Relaxed structures: P6/mmm ZrB2(10-11) on Fm-3m MgO(100)

3 cells of ZrB2(10-11) on 5 of MgO(100), with [01-1-1] along [01-3]; the film is strained by +4.4% and −1.4% in the plane and −0.1% along its normal. The learned potential PET-MAD placed the film on the substrate, for up to three pairs of terminations. DFT then relaxed up to 6 Å on each side of the interface, with the rest of the substrate held and the rest of the film rigid, and the same atoms of each slab alone.

The strained slab of P6/mmm ZrB2(10-11) alone (36 B and 18 Zr atoms), relaxed in r2SCAN+rVV10:
54
Lattice="2.9591 5.9181 0 -5.9181 2.9591 0 0 0 25.6" pbc="T T F"
B -3.409 3.549 7.17
B 1.522 3.549 7.17
B 0.536 6.507 7.17
Zr 0.179 1.457 7.4
Zr -0.808 4.416 7.4
Zr -1.794 7.375 7.4
B -2.31 2.271 7.662
B -3.296 5.231 7.662
B 1.636 5.23 7.662
B -1.144 2.66 9.173
B -2.13 5.619 9.173
B 2.802 5.619 9.173
Zr -3.582 3.491 9.591
Zr 1.349 3.491 9.591
Zr 0.363 6.45 9.591
B -0.101 1.364 9.881
B -1.087 4.322 9.881
B -2.074 7.282 9.881
B -4.927 4.686 11.37
B 0.005 4.687 11.37
B -0.981 7.646 11.369
Zr -1.437 2.562 11.719
Zr -2.423 5.521 11.719
Zr 2.509 5.521 11.719
B -3.891 3.388 12.076
B 1.04 3.388 12.076
B 0.054 6.347 12.076
B -2.779 3.759 13.528
B -3.765 6.718 13.528
B 1.167 6.718 13.528
Zr 0.673 1.622 13.878
Zr -0.313 4.581 13.878
Zr -1.3 7.54 13.878
B -1.759 2.455 14.233
B -2.746 5.414 14.233
B 2.186 5.414 14.233
B -5.608 2.815 15.703
B -0.677 2.815 15.703
B -1.663 5.774 15.703
Zr -3.119 3.644 16.013
Zr 1.812 3.644 16.013
Zr 0.826 6.604 16.013
B 0.358 1.516 16.403
B -0.629 4.475 16.403
B -1.615 7.434 16.403
B -3.438 1.893 17.957
B -4.424 4.852 17.957
B 0.508 4.852 17.957
Zr -0.961 2.72 18.177
Zr -1.947 5.679 18.177
Zr -2.933 8.639 18.177
B -3.339 3.569 18.419
B 1.593 3.569 18.419
B 0.606 6.528 18.419
